Relaxed structures from a DFT study of a Si dangling bond (backed by three C) near the interface of SiO2 on the polar faces of 4H-SiC

They can include metastable forms and reference structures, such as a clean host or a free molecule. Learned potentials proposed many of the starting structures, and made any amorphous part.

A reaction's end (C91H9O64Si120, net moment 1 μB), relaxed in r2SCAN:
284
Lattice="11.0972 0 0 -0.4268 11.089 0 -0.8096 0.6209 25.9901" pbc="T T T"
C 4.058 4.636 0.502
C 4.928 1.634 0.634
C 3.166 7.627 0.622
C 7.953 1.044 0.728
C 1.881 2.384 0.748
C 0.966 5.302 0.719
C 6.153 6.865 0.695
C 8.272 9.028 0.697
C 2.311 10.562 0.745
C 10.844 0.113 0.753
C 10.006 3.053 0.773
C 7.026 3.892 0.769
C 9.176 6.067 0.804
C 0.177 8.29 0.792
C 5.296 9.816 0.774
Si 3.621 2.898 1.227
Si 2.748 5.854 1.164
Si 6.588 2.178 1.341
Si 5.733 5.131 1.292
Si 7.848 7.322 1.347
Si 4.871 8.086 1.329
Si 1.888 8.82 1.333
Si 7.026 10.322 1.263
Si 1.453 0.663 1.37
Si 0.598 3.579 1.374
Si 8.73 4.319 1.381
Si -0.233 6.587 1.426
Si 9.978 9.5 1.371
Si 4.026 11.044 1.352
Si 9.627 1.367 1.485
C 2.741 5.844 3.117
C 6.583 2.153 3.226
C 3.61 2.899 3.155
C 5.719 5.113 3.189
C 7.866 7.32 3.227
C 4.868 8.073 3.21
C 1.895 8.807 3.222
C 7.024 10.313 3.182
C 4.025 11.038 3.231
C 1.46 0.669 3.25
C 9.592 1.39 3.319
C 0.609 3.61 3.252
C 8.726 4.357 3.253
C -0.232 6.573 3.278
C 9.991 9.523 3.251
Si 3.174 1.18 3.848
Si 5.299 3.388 3.835
Si 2.329 4.127 3.814
Si 7.427 5.596 3.849
Si 4.438 6.343 3.817
Si 1.486 7.073 3.843
Si 6.581 8.572 3.829
Si 6.161 0.431 3.853
Si 0.2 1.897 3.911
Si 8.287 2.633 3.881
Si 10.435 4.845 3.883
Si 9.572 7.806 3.88
Si 3.597 9.309 3.856
Si 0.609 10.028 3.871
Si 8.715 10.754 3.89
C 6.156 0.42 5.746
C 5.3 3.382 5.738
C 2.329 4.127 5.728
C 7.428 5.597 5.739
C 4.44 6.344 5.723
C 1.479 7.075 5.739
C 6.576 8.568 5.729
C 3.172 1.175 5.753
C 0.187 1.899 5.787
C 8.283 2.632 5.761
C 10.429 4.85 5.762
C 9.571 7.808 5.763
C 3.595 9.306 5.751
C 0.609 10.031 5.767
C 8.71 10.758 5.771
Si 1.469 0.671 6.397
Si 9.564 1.399 6.382
Si 6.573 2.14 6.374
Si 3.599 2.896 6.382
Si 0.625 3.63 6.377
Si 8.713 4.361 6.364
Si 5.716 5.113 6.358
Si 2.748 5.846 6.375
Si -0.23 6.579 6.366
Si 7.85 7.329 6.357
Si 4.871 8.069 6.365
Si 1.895 8.8 6.38
Si 9.996 9.534 6.39
Si 7 10.282 6.388
Si 4.024 11.028 6.383
C 8.712 4.359 8.242
C 5.709 5.115 8.245
C -0.23 6.585 8.245
C 7.845 7.336 8.234
C 1.466 0.674 8.288
C 9.561 1.399 8.257
C 6.565 2.131 8.26
C 3.598 2.892 8.285
C 0.627 3.631 8.258
C 2.742 5.847 8.276
C 4.869 8.068 8.264
C 1.893 8.801 8.273
C 9.994 9.541 8.274
C 6.997 10.285 8.28
C 4.019 11.025 8.284
Si 6.978 3.863 8.843
Si 9.141 6.112 8.822
Si 7.859 0.923 8.916
Si 4.866 1.656 8.938
Si 1.895 2.406 8.923
Si 10.019 3.115 8.857
Si 4.013 4.616 8.92
Si 1.037 5.349 8.908
Si 6.146 6.835 8.887
Si 3.171 7.57 8.913
Si 0.182 8.308 8.891
Si 8.278 9.053 8.895
Si 5.293 9.789 8.918
Si 2.315 10.527 8.913
Si -0.679 11.272 8.902
C 10.028 3.107 10.724
C 6.966 3.854 10.698
C 9.132 6.115 10.671
C 7.862 0.929 10.831
C 1.892 2.415 10.829
C 4.009 4.62 10.835
C 1.03 5.348 10.823
C 6.144 6.833 10.786
C 3.172 7.573 10.83
C 0.178 8.303 10.781
C 8.274 9.055 10.787
C 5.292 9.788 10.828
C 2.309 10.527 10.81
C -0.683 11.281 10.792
C 4.862 1.652 10.867
Si 8.707 4.359 11.134
Si 1.452 0.684 11.409
Si 5.75 5.093 11.401
Si -0.296 6.568 11.37
Si 7.865 7.304 11.38
Si 1.875 8.805 11.414
Si 9.993 9.551 11.38
Si 7.005 10.286 11.438
Si 9.575 1.437 11.458
Si 6.585 2.173 11.459
Si 3.585 2.905 11.501
Si 0.582 3.622 11.467
Si 2.734 5.852 11.46
Si 4.886 8.063 11.463
Si 4.005 11.003 11.478
C 8.708 4.347 12.865
C 1.463 0.68 13.273
C 5.781 5.081 13.278
C -0.329 6.543 13.261
C 7.865 7.277 13.275
C 1.852 8.789 13.316
C 9.995 9.578 13.257
C 7.004 10.283 13.337
C 9.571 1.46 13.435
C 6.598 2.176 13.391
C 0.549 3.63 13.427
C 2.734 5.879 13.42
C 4.901 8.055 13.419
C 4.003 10.978 13.41
C 3.561 2.924 13.472
Si 1.344 7.078 13.832
Si 9.545 7.832 13.753
Si 8.335 2.876 13.924
Si 10.175 4.795 13.888
Si 7.599 5.452 13.851
Si 4.539 6.301 13.945
Si 0.593 10.061 13.884
Si 8.712 10.793 13.928
Si 6.155 0.432 13.971
Si 3.149 1.149 13.963
Si 0.208 1.877 13.996
Si 5.33 3.411 13.955
Si 6.647 8.529 13.965
Si 3.548 9.214 14.033
Si 2.229 4.183 14.064
C 8.707 4.416 15.192
O 9.554 7.939 15.439
O 0.827 7.2 15.494
O 0.658 10.206 15.541
O 6.05 0.414 15.594
O 2.956 1.018 15.601
O 5.506 3.611 15.599
O 4.768 6.157 15.584
O 7.006 8.552 15.605
O 8.743 10.515 15.567
O 0.426 1.656 15.668
O 2.05 4.459 15.709
H -0.129 7.521 15.681
O 3.332 8.908 15.667
Si 8.491 9.011 16.127
Si 1.529 0.542 16.224
H 8.694 4.455 16.278
H 1.424 7.034 16.303
Si 5.242 4.909 16.52
Si 6.248 0.74 17.146
H 10.399 1.709 17.086
Si 2.481 5.059 17.146
O 2.501 6.729 17.129
Si 3.177 8.264 17.149
O 7.462 1.787 17.313
O 3.964 4.559 17.467
O 6.337 5.28 17.647
O 8.828 8.917 17.68
O 4.909 1.419 17.775
O 4.626 8.167 17.807
O 1.255 11.482 17.825
O 6.149 10.398 17.865
O 10.025 1.487 17.953
O 2.141 9.078 18.085
Si 8.625 2.132 18.383
O 1.56 4.569 18.371
O 8.77 3.752 18.517
O 9.02 6.457 18.681
Si 5.66 9.072 18.656
Si 8.461 7.962 18.932
Si 1.524 10.321 18.948
O 6.851 8.06 19.052
Si 4.612 2.202 19.168
Si 5.943 5.025 19.243
O 3.05 2.596 19.312
O 5.561 3.466 19.405
Si 8.759 5.056 19.477
Si 1.931 3.681 19.702
H 4.89 5.916 19.722
O 0.114 10.007 19.657
O 8.165 1.438 19.774
O 4.913 9.556 19.985
O 7.286 5.232 20.125
O 0.574 2.966 20.219
O 2.562 10.664 20.16
O 5.023 1.16 20.323
O 9.119 8.562 20.26
O 9.858 4.851 20.634
Si 4.108 10.758 20.686
Si -0.966 9.687 20.82
O 2.466 4.644 20.914
Si 8.681 1.152 21.275
Si -0.483 3.58 21.305
O 9.267 10.971 21.289
O 9.543 2.459 21.715
O 1.053 6.688 21.756
O -0.202 9.03 22.084
O 7.368 0.919 22.213
Si 1.662 5.247 22.199
O 4.55 10.644 22.236
O 0.43 4.202 22.51
Si 0.2 7.631 22.765
Si 5.637 11.526 23.079
O 9.962 6.797 23.193
O 2.532 5.526 23.528
O 5.216 1.58 23.807
O 8.829 4.462 24.085
O 1.144 7.905 24.053
O 4.104 3.705 24.214
O 9.751 2.033 24.307
O 5.083 5.994 24.308
O 3.934 8.185 24.264
O 6.67 8.258 24.269
O 2.374 10.113 24.32
O 8.71 10.374 24.324
O 6.168 10.671 24.325
O -0.005 11.25 24.319
O 2.623 1.581 24.35
Si 9.581 5.88 24.467
Si 3.685 5.179 24.618
Si 4.074 2.207 24.742
Si 5.319 7.518 24.82
Si 2.44 8.562 24.768
Si 7.318 9.672 24.839
Si 1.494 11.321 24.895
Si 9.628 11.629 24.882
Si 8.788 3.126 25.039
O 7.432 2.15 25.316
O -0.102 5.668 25.277
O 8.536 6.767 25.342
H 0.989 3.016 25.643
H 6.248 4.501 25.665
H -0.655 8.866 25.687
H 4.452 10.446 25.672

A reaction's end (C91H9O64Si120, net moment 1 μB), relaxed in r2SCAN:
284
Lattice="11.0972 0 0 -0.4268 11.089 0 -0.8096 0.6209 25.9901" pbc="T T T"
C 4.058 4.635 0.502
C 4.929 1.633 0.637
C 3.166 7.625 0.622
C 7.955 1.042 0.728
C 1.881 2.383 0.75
C 0.967 5.301 0.72
C 6.154 6.864 0.695
C 8.273 9.027 0.698
C 2.312 10.561 0.748
C 10.846 0.112 0.755
C 10.008 3.053 0.776
C 7.027 3.891 0.771
C 9.178 6.067 0.806
C 0.178 8.289 0.794
C 5.297 9.816 0.775
Si 3.621 2.897 1.227
Si 2.749 5.853 1.165
Si 6.59 2.176 1.341
Si 5.734 5.131 1.292
Si 7.849 7.322 1.348
Si 4.872 8.086 1.328
Si 1.89 8.819 1.335
Si 7.027 10.322 1.263
Si 1.454 0.662 1.371
Si 0.6 3.579 1.376
Si 8.731 4.318 1.383
Si -0.231 6.586 1.427
Si 9.979 9.5 1.372
Si 4.028 11.043 1.354
Si 9.627 1.366 1.486
C 2.743 5.844 3.119
C 6.585 2.153 3.227
C 3.612 2.899 3.155
C 5.72 5.113 3.19
C 7.868 7.32 3.228
C 4.87 8.073 3.211
C 1.897 8.807 3.224
C 7.026 10.313 3.183
C 4.026 11.038 3.232
C 1.461 0.67 3.252
C 9.594 1.389 3.321
C 0.611 3.61 3.254
C 8.727 4.357 3.255
C -0.23 6.573 3.28
C 9.993 9.522 3.252
Si 5.301 3.388 3.837
Si 2.332 4.127 3.816
Si 4.44 6.342 3.819
Si 1.488 7.073 3.845
Si 6.583 8.572 3.831
Si 6.162 0.431 3.853
Si 3.176 1.18 3.85
Si 0.202 1.897 3.914
Si 8.289 2.633 3.882
Si 10.437 4.845 3.885
Si 7.429 5.595 3.85
Si 9.574 7.805 3.883
Si 3.599 9.309 3.858
Si 0.611 10.028 3.874
Si 8.718 10.753 3.891
C 6.158 0.421 5.745
C 5.302 3.384 5.739
C 2.332 4.128 5.729
C 7.43 5.597 5.741
C 4.442 6.346 5.725
C 1.482 7.076 5.741
C 6.58 8.568 5.73
C 3.173 1.176 5.755
C 0.19 1.9 5.789
C 8.286 2.632 5.762
C 10.432 4.852 5.763
C 9.574 7.809 5.764
C 3.598 9.307 5.752
C 0.612 10.033 5.768
C 8.714 10.758 5.772
Si 1.47 0.672 6.4
Si 9.567 1.398 6.383
Si 6.574 2.14 6.375
Si 3.602 2.897 6.384
Si 0.627 3.632 6.38
Si 8.716 4.361 6.366
Si 5.717 5.114 6.361
Si 2.75 5.847 6.38
Si -0.228 6.58 6.37
Si 7.854 7.329 6.36
Si 4.874 8.07 6.368
Si 1.899 8.801 6.382
Si 9.999 9.534 6.395
Si 7.003 10.282 6.388
Si 4.027 11.029 6.385
C 8.716 4.359 8.24
C 5.711 5.116 8.247
C -0.227 6.586 8.246
C 7.849 7.336 8.235
C 1.466 0.676 8.29
C 9.563 1.397 8.256
C 6.568 2.132 8.259
C 3.6 2.894 8.287
C 0.629 3.635 8.26
C 2.743 5.848 8.28
C 4.874 8.069 8.264
C 1.897 8.803 8.272
C 9.998 9.54 8.278
C 6.999 10.286 8.278
C 4.022 11.027 8.284
Si 6.98 3.864 8.841
Si 9.146 6.112 8.826
Si 7.86 0.922 8.915
Si 4.869 1.658 8.939
Si 1.895 2.409 8.925
Si 10.022 3.114 8.855
Si 4.015 4.619 8.924
Si 1.037 5.353 8.921
Si 6.152 6.837 8.893
Si 3.176 7.571 8.915
Si 0.188 8.307 8.897
Si 8.279 9.053 8.899
Si 5.296 9.789 8.92
Si 2.318 10.529 8.912
Si -0.678 11.271 8.909
C 10.032 3.101 10.72
C 6.966 3.854 10.695
C 9.138 6.109 10.671
C 7.862 0.928 10.828
C 1.89 2.419 10.831
C 4.01 4.625 10.841
C 1.023 5.358 10.834
C 6.156 6.837 10.787
C 3.179 7.574 10.828
C 0.192 8.306 10.781
C 8.269 9.059 10.786
C 5.293 9.789 10.83
C 2.313 10.533 10.806
C -0.685 11.275 10.799
C 4.863 1.657 10.871
Si 8.712 4.359 11.12
Si 1.453 0.684 11.402
Si 5.755 5.102 11.396
Si -0.311 6.594 11.409
Si 7.894 7.311 11.399
Si 1.884 8.807 11.404
Si 9.989 9.524 11.394
Si 7.006 10.284 11.44
Si 9.574 1.43 11.454
Si 6.59 2.17 11.453
Si 3.581 2.91 11.504
Si 0.583 3.63 11.465
Si 2.73 5.862 11.47
Si 4.893 8.06 11.465
Si 4.008 11.004 11.48
C 8.718 4.348 12.849
C 1.468 0.691 13.267
C 5.786 5.078 13.272
C -0.305 6.521 13.323
C 7.843 7.261 13.295
C 1.861 8.805 13.295
C 10.001 9.591 13.266
C 7.007 10.279 13.34
C 9.566 1.461 13.44
C 6.604 2.174 13.385
C 0.548 3.624 13.426
C 2.737 5.893 13.431
C 4.901 8.055 13.42
C 4.007 10.981 13.412
C 3.562 2.933 13.475
Si 9.541 7.824 13.692
Si 7.603 5.443 13.827
Si 0.595 10.077 13.847
Si 8.335 2.883 13.897
Si 10.178 4.788 13.886
Si 4.544 6.299 13.948
Si 1.355 7.107 13.861
Si 8.716 10.79 13.933
Si 6.159 0.43 13.972
Si 3.156 1.156 13.96
Si 0.207 1.873 13.996
Si 5.335 3.409 13.956
Si 6.642 8.524 13.974
Si 3.551 9.213 14.033
Si 2.217 4.199 14.073
C 8.696 4.406 15.176
O 9.525 7.914 15.412
O 0.838 7.521 15.536
O 0.698 10.179 15.529
O 6.057 0.425 15.595
O 2.962 1.019 15.597
O 5.535 3.597 15.59
O 4.793 6.137 15.579
H -0.212 7.566 15.641
O 6.993 8.558 15.613
O 8.749 10.504 15.569
O 0.424 1.623 15.664
O 1.985 4.48 15.699
O 3.299 8.88 15.657
H 1.081 8.45 15.784
Si 8.49 8.996 16.119
Si 1.545 0.535 16.226
H 8.673 4.437 16.262
Si 5.212 4.875 16.523
Si 6.254 0.756 17.148
H 10.402 1.703 17.095
Si 2.452 5.085 17.136
Si 3.172 8.205 17.149
O 2.588 6.695 17.168
O 7.468 1.807 17.304
O 3.918 4.472 17.413
O 6.298 5.261 17.654
O 8.85 8.903 17.668
O 4.913 1.43 17.776
O 4.637 8.22 17.783
O 1.257 11.461 17.821
O 6.176 10.426 17.874
O 10.026 1.488 17.961
O 2.121 9.056 18.057
Si 8.625 2.138 18.386
O 1.54 4.56 18.364
O 8.766 3.756 18.523
Si 5.673 9.092 18.646
O 9.011 6.452 18.686
Si 8.465 7.961 18.925
Si 1.528 10.291 18.939
O 6.857 8.068 19.033
Si 4.589 2.203 19.171
O 3.023 2.577 19.315
Si 5.915 5.026 19.251
O 5.525 3.472 19.432
Si 8.742 5.058 19.486
Si 1.912 3.679 19.689
H 4.863 5.925 19.718
O 0.117 10 19.655
O 8.159 1.441 19.773
O 4.945 9.563 19.991
O 7.264 5.234 20.124
O 2.571 10.628 20.148
O 0.553 2.971 20.218
O 5.004 1.158 20.324
O 9.118 8.561 20.257
O 9.83 4.851 20.654
Si 4.112 10.75 20.682
Si -0.966 9.685 20.816
O 2.454 4.635 20.909
Si 8.677 1.149 21.273
Si -0.497 3.581 21.309
O 9.267 10.97 21.283
O 9.534 2.455 21.724
O 1.052 6.686 21.756
O -0.204 9.029 22.083
O 7.365 0.91 22.21
Si 1.657 5.24 22.194
O 4.542 10.641 22.238
O 0.421 4.203 22.513
Si 0.201 7.63 22.762
Si 5.633 11.52 23.076
O 9.963 6.799 23.196
O 2.53 5.518 23.524
O 5.218 1.575 23.813
O 8.829 4.462 24.089
O 1.145 7.905 24.052
O 4.11 3.703 24.218
O 9.756 2.034 24.312
O 5.082 5.993 24.309
O 3.935 8.185 24.265
O 6.673 8.254 24.271
O 2.377 10.113 24.324
O 8.71 10.374 24.326
O 6.166 10.666 24.325
O -0.004 11.248 24.322
O 2.624 1.581 24.355
Si 9.583 5.88 24.467
Si 3.683 5.177 24.614
Si 4.076 2.205 24.743
Si 5.32 7.517 24.819
Si 2.44 8.56 24.766
Si 7.319 9.671 24.839
Si 1.496 11.321 24.896
Si 9.629 11.629 24.883
Si 8.791 3.126 25.04
O 7.435 2.148 25.318
O -0.1 5.667 25.279
O 8.539 6.766 25.346
H 0.989 3.015 25.645
H 6.249 4.501 25.666
H -0.653 8.865 25.689
H 4.454 10.446 25.673

A reaction's end (C91H9O64Si120, net moment 1 μB), relaxed in r2SCAN:
284
Lattice="11.0972 0 0 -0.4268 11.089 0 -0.8096 0.6209 25.9901" pbc="T T T"
C 4.059 4.637 0.496
C 4.931 1.636 0.64
C 3.169 7.627 0.62
C 7.959 1.044 0.729
C 0.97 5.304 0.72
C 6.157 6.865 0.693
C 8.274 9.029 0.696
C 10.849 0.114 0.757
C 1.884 2.385 0.751
C 10.011 3.054 0.778
C 7.031 3.892 0.77
C 9.182 6.069 0.808
C 0.181 8.292 0.795
C 5.302 9.818 0.776
C 2.316 10.563 0.75
Si 3.625 2.9 1.225
Si 2.753 5.855 1.162
Si 6.594 2.177 1.341
Si 5.737 5.132 1.286
Si 7.852 7.323 1.345
Si 4.876 8.087 1.325
Si 1.894 8.821 1.333
Si 7.032 10.323 1.263
Si 1.458 0.664 1.37
Si 0.604 3.582 1.375
Si 8.736 4.32 1.384
Si -0.227 6.588 1.427
Si 9.981 9.502 1.37
Si 4.033 11.045 1.354
Si 9.631 1.368 1.487
C 2.75 5.846 3.119
C 6.594 2.155 3.229
C 3.619 2.901 3.156
C 5.728 5.114 3.188
C 7.874 7.321 3.229
C 4.878 8.074 3.21
C 1.904 8.808 3.223
C 7.033 10.315 3.186
C 4.035 11.039 3.234
C 1.466 0.672 3.251
C 9.6 1.392 3.323
C 0.617 3.612 3.255
C 8.734 4.359 3.257
C -0.223 6.575 3.281
C 9.998 9.524 3.252
Si 3.183 1.181 3.847
Si 5.31 3.39 3.837
Si 2.338 4.128 3.814
Si 4.449 6.343 3.818
Si 1.495 7.075 3.843
Si 6.591 8.574 3.831
Si 6.171 0.434 3.856
Si 0.208 1.899 3.913
Si 8.297 2.636 3.886
Si 10.443 4.847 3.886
Si 7.437 5.597 3.851
Si 9.58 7.808 3.882
Si 3.606 9.309 3.856
Si 0.617 10.029 3.87
Si 8.725 10.756 3.892
C 5.314 3.385 5.739
C 2.339 4.129 5.727
C 7.442 5.599 5.745
C 4.457 6.344 5.725
C 1.491 7.077 5.741
C 6.591 8.569 5.733
C 3.609 9.307 5.75
C 6.171 0.425 5.753
C 3.183 1.176 5.75
C 0.199 1.901 5.788
C 8.296 2.638 5.769
C 10.44 4.854 5.766
C 9.583 7.812 5.766
C 0.62 10.033 5.765
C 8.723 10.763 5.775
Si 1.479 0.671 6.393
Si 9.578 1.404 6.388
Si 6.587 2.147 6.382
Si 3.612 2.897 6.376
Si 0.635 3.632 6.379
Si 8.727 4.366 6.376
Si 5.733 5.112 6.365
Si 2.762 5.848 6.372
Si -0.22 6.583 6.37
Si 7.865 7.33 6.365
Si 4.885 8.07 6.365
Si 1.908 8.802 6.378
Si 10.008 9.539 6.393
Si 7.015 10.283 6.393
Si 4.037 11.03 6.381
C 7.864 7.334 8.244
C 1.476 0.673 8.281
C 9.576 1.407 8.266
C 6.586 2.142 8.273
C 3.612 2.892 8.271
C 0.636 3.633 8.261
C 8.732 4.365 8.255
C 5.733 5.111 8.257
C 2.761 5.849 8.267
C -0.219 6.589 8.251
C 4.887 8.07 8.261
C 1.91 8.805 8.267
C 10.006 9.547 8.277
C 7.015 10.285 8.287
C 4.036 11.026 8.277
Si 9.156 6.109 8.847
Si 7.876 0.923 8.92
Si 4.881 1.658 8.928
Si 1.91 2.403 8.907
Si 10.028 3.124 8.877
Si 7.013 3.87 8.873
Si 4.03 4.614 8.909
Si 1.057 5.354 8.899
Si 6.163 6.838 8.891
Si 3.189 7.573 8.909
Si 0.199 8.318 8.886
Si 8.295 9.049 8.907
Si 5.308 9.79 8.92
Si 2.332 10.531 8.906
Si -0.668 11.278 8.908
C 7.02 3.865 10.747
C 9.157 6.116 10.707
C 7.878 0.924 10.83
C 4.876 1.655 10.848
C 1.911 2.407 10.801
C 10.043 3.117 10.756
C 4.027 4.615 10.813
C 1.058 5.354 10.801
C 6.16 6.834 10.787
C 3.192 7.578 10.817
C 0.198 8.324 10.765
C 8.292 9.043 10.807
C 5.308 9.789 10.827
C 2.327 10.536 10.794
C -0.677 11.289 10.804
Si 8.759 4.375 11.257
Si 1.469 0.684 11.403
Si 6.595 2.157 11.443
Si 0.632 3.623 11.436
Si 5.753 5.098 11.387
Si -0.243 6.594 11.353
Si 7.87 7.296 11.407
Si 1.9 8.816 11.409
Si 10.011 9.554 11.393
Si 7.018 10.282 11.449
Si 9.578 1.438 11.477
Si 3.595 2.901 11.479
Si 2.76 5.858 11.455
Si 4.899 8.065 11.47
Si 4.02 11.005 11.475
C 8.812 4.38 13.04
C 5.765 5.076 13.246
C -0.252 6.598 13.212
C 1.463 0.688 13.26
C 6.583 2.157 13.344
C 7.871 7.259 13.315
C 1.884 8.819 13.283
C 10.007 9.563 13.264
C 7.015 10.282 13.341
C 3.575 2.914 13.425
C 0.634 3.624 13.354
C 2.762 5.89 13.38
C 4.916 8.055 13.417
C 4.012 10.98 13.4
C 9.562 1.468 13.477
Si 10.419 4.877 13.83
Si 9.58 7.813 13.813
Si 8.254 2.851 13.944
Si 5.316 3.394 13.935
Si 7.526 5.424 13.866
Si 4.535 6.298 13.937
Si 1.402 7.122 13.88
Si 0.614 10.058 13.882
Si 8.725 10.781 13.945
Si 6.153 0.426 13.965
Si 3.156 1.151 13.952
Si 0.225 1.897 13.996
Si 2.28 4.196 14.039
Si 6.652 8.533 13.981
Si 3.554 9.217 14.041
C 7.886 4.178 15.289
H 10.311 4.916 15.308
O 1.101 7.227 15.479
O 9.546 7.927 15.464
O 0.66 10.237 15.527
O 6.061 0.447 15.585
O 2.964 1.034 15.586
O 5.371 3.544 15.576
O 4.779 6.111 15.565
O 6.997 8.559 15.615
O 8.747 10.507 15.575
O 0.447 1.692 15.658
O 2.059 4.455 15.66
O 3.343 8.906 15.65
H 0.2 7.447 15.763
Si 8.495 8.999 16.139
Si 1.539 0.562 16.222
H 7.954 4.224 16.364
Si 5.147 4.84 16.524
H 10.409 1.76 17.103
Si 2.423 5.075 17.128
Si 3.084 8.207 17.119
Si 6.225 0.755 17.151
O 7.441 1.804 17.318
O 2.62 6.663 17.283
O 3.88 4.446 17.446
O 6.247 5.224 17.646
O 8.809 8.934 17.696
O 4.884 1.439 17.769
O 4.554 8.255 17.783
O 1.242 11.497 17.82
O 10.008 1.503 17.946
O 6.134 10.426 17.871
O 2.046 9.065 18.029
O 1.477 4.505 18.316
Si 8.609 2.145 18.384
O 8.74 3.767 18.505
Si 5.615 9.088 18.635
O 8.972 6.468 18.693
Si 8.416 7.975 18.935
Si 1.487 10.298 18.919
O 6.806 8.06 19.013
Si 4.549 2.198 19.17
Si 5.869 5.017 19.25
O 2.981 2.559 19.32
O 5.48 3.466 19.456
Si 8.706 5.066 19.476
O 0.073 10.023 19.645
Si 1.864 3.664 19.661
H 4.828 5.929 19.713
O 8.156 1.45 19.775
O 4.931 9.561 20.006
O 7.226 5.227 20.112
O 2.539 10.611 20.135
O 0.509 2.965 20.215
O 4.969 1.148 20.316
O 9.064 8.58 20.271
O 9.792 4.855 20.648
Si 4.076 10.74 20.676
Si -0.996 9.694 20.811
O 2.411 4.638 20.87
Si 8.659 1.157 21.277
Si -0.531 3.589 21.306
O 9.252 10.982 21.302
O 9.501 2.469 21.741
O 1.046 6.696 21.748
O -0.22 9.033 22.071
O 7.339 0.91 22.204
Si 1.641 5.242 22.169
O 4.504 10.647 22.239
O 0.397 4.216 22.502
Si 0.197 7.641 22.752
Si 5.612 11.511 23.067
O 9.963 6.805 23.199
O 2.529 5.506 23.499
O 5.215 1.567 23.825
O 1.146 7.915 24.042
O 8.831 4.467 24.094
O 4.116 3.703 24.221
O 9.767 2.039 24.317
O 5.079 5.994 24.304
O 3.937 8.187 24.264
O 6.679 8.249 24.273
O 2.384 10.119 24.329
O 8.706 10.382 24.328
O 6.156 10.655 24.312
O -0.003 11.242 24.327
O 2.618 1.589 24.362
Si 9.589 5.884 24.466
Si 3.678 5.179 24.599
Si 4.075 2.207 24.745
Si 5.321 7.516 24.814
Si 2.442 8.564 24.76
Si 7.315 9.673 24.833
Si 1.497 11.324 24.898
Si 9.631 11.631 24.883
Si 8.796 3.129 25.04
O 7.443 2.146 25.32
O -0.094 5.669 25.28
O 8.548 6.769 25.349
H 0.993 3.018 25.646
H 6.254 4.5 25.666
H -0.649 8.866 25.689
H 4.461 10.449 25.674
